Relaxed crystal structures

Mn23C6 (Fm-3m), relaxed in r2SCAN:
{"group": "Fm-3m", "cell": {"a": 10.651}, "sites": [["Mn", "4a", 0, 0, 0], ["Mn", "8c", 0.25, 0.25, 0.25], ["Mn", "32f", 0.384, 0.384, 0.384], ["Mn", "48h", 0, 0.1687, 0.1687], ["C", "24e", 0.2832, 0, 0]]}
